Relaxed surfaces of CaHg3O2 (C2/m)

Miller indices refer to the conventional cell with roughly a = 6.1 Å, b = 3.6 Å, c = 11.0 Å, beta = 80.0°. A slab's termination, or an adsorbate's site, needn't be the most stable one. Unless it was free, the lattice is the bulk crystal's, which may come from another functional.

A (100) slab (5 Ca, 15 Hg and 10 O atoms), relaxed in r2SCAN:
30
Lattice="3.6076 0 0 0 10.9037 0 0 0 29.2459" pbc="T T F"
O 0 2.945 7.663
Hg 0 0.964 7.906
Hg 0 9.354 8.594
Ca 1.804 3.733 8.774
Hg 0 6.849 9.464
O 0 4.862 9.968
O 1.804 2.336 10.542
Hg 1.804 0.351 10.998
Hg 1.804 8.704 11.647
Ca 0 3.262 11.727
Hg 1.804 6.158 12.371
O 1.804 4.204 13.007
O 0 1.595 13.362
Hg 0 10.526 13.941
Ca 1.804 2.511 14.623
Hg 0 7.963 14.623
Hg 0 5.4 15.304
O 0 3.427 15.884
O 1.804 0.819 16.239
Hg 1.804 9.768 16.875
Ca 0 1.76 17.519
Hg 1.804 7.222 17.599
Hg 1.804 4.671 18.248
O 1.804 2.687 18.704
O 0 0.161 19.278
Hg 0 9.077 19.782
Ca 1.804 1.29 20.472
Hg 0 6.573 20.652
Hg 0 4.059 21.34
O 0 2.077 21.583

A (201) slab (10 Ca, 30 Hg and 20 O atoms), relaxed in r2SCAN:
60
Lattice="7.2151 0 0 -1.8038 10.5796 0 0 0 30.0686" pbc="T T F"
Hg 0.006 0.188 8.108
O 1.88 4.051 8.142
O 5.446 4.103 8.167
Hg 5.71 8.243 8.899
Hg 1.892 2.271 9.036
Hg 5.329 2.279 8.96
Ca 3.63 5.178 9.05
Ca 0.082 5.103 9.055
Hg 1.464 8.409 9.059
O 1.883 6.45 9.925
O 5.471 6.476 9.871
Hg 3.347 10.577 10.312
Hg 1.928 0.104 10.562
O 0.021 4.187 11.112
O 3.648 4.196 11.108
Hg 3.548 8.323 11.711
Ca 1.824 5.419 12.018
Ca 5.442 5.428 12.027
Hg -0.033 8.47 12.045
Hg -0.038 2.42 12.137
Hg 3.641 2.466 12.205
O 0.014 6.654 12.998
O 3.64 6.695 12.972
Hg 7.152 0.15 13.459
Hg 3.631 0.201 13.56
O 1.817 4.303 14.074
O 5.405 4.313 14.071
Hg 1.824 8.493 14.884
Hg 5.366 8.489 14.863
Ca 0 5.538 15.034
Ca 3.608 5.538 15.034
Hg 1.849 2.588 15.205
Hg 5.392 2.584 15.185
O 1.81 6.763 15.997
O 5.398 6.774 15.994
Hg 5.388 0.296 16.509
Hg 1.867 0.347 16.61
O -0.014 4.423 17.07
O 3.575 4.382 17.096
Hg 3.575 8.611 17.864
Hg 0.038 8.657 17.932
Hg 0.033 2.607 18.024
Ca 1.773 5.649 18.042
Ca 5.391 5.658 18.051
Hg 3.667 2.753 18.358
O -0.021 6.89 18.956
O 3.567 6.881 18.96
Hg 7.091 0.393 19.506
Hg 3.868 0.5 19.756
O 5.332 4.627 20.144
O 1.744 4.601 20.198
Hg 5.751 2.668 21.01
Ca 3.586 5.899 21.019
Ca -0.082 5.974 21.014
Hg 5.323 8.806 21.033
Hg 1.886 8.798 21.109
Hg 1.505 2.834 21.169
O 1.769 6.974 21.901
O 5.335 7.026 21.926
Hg 1.798 0.309 21.961

A (201) slab (5 Ca, 15 Hg and 10 O atoms), relaxed in r2SCAN with the first 10 atoms held:
30
Lattice="3.6076 0 0 -1.8038 10.5796 0 0 0 29.5326" pbc="T T F"
Hg 0 0.398 12.993
O 1.804 4.501 13.529
Hg 1.804 8.695 14.335
Ca 0 5.737 14.498
Hg 1.804 2.78 14.662
O 1.804 6.974 15.467
Hg 1.804 0.497 16.003
O 0 4.601 16.539
Hg 0 8.794 17.344
Ca 1.804 5.837 17.508
O 1.804 4.168 7.533
Hg 1.804 2.398 8.433
Ca 0 5.257 8.388
O 1.804 6.556 9.17
Hg 1.804 8.581 9.443
Hg 1.804 0.253 9.887
O 0 4.372 10.521
Ca 1.804 5.58 11.435
Hg 0 2.624 11.583
Hg 0 8.779 11.788
O 0 6.803 12.43
Hg 0 2.837 17.606
O 0 7.051 18.41
Hg 0 0.634 19.12
O 1.804 4.747 19.629
Ca 0 6.121 20.472
Hg 1.804 2.905 20.605
Hg 1.804 9.017 20.588
O 1.804 7.171 21.353
Hg 1.804 0.579 22.21
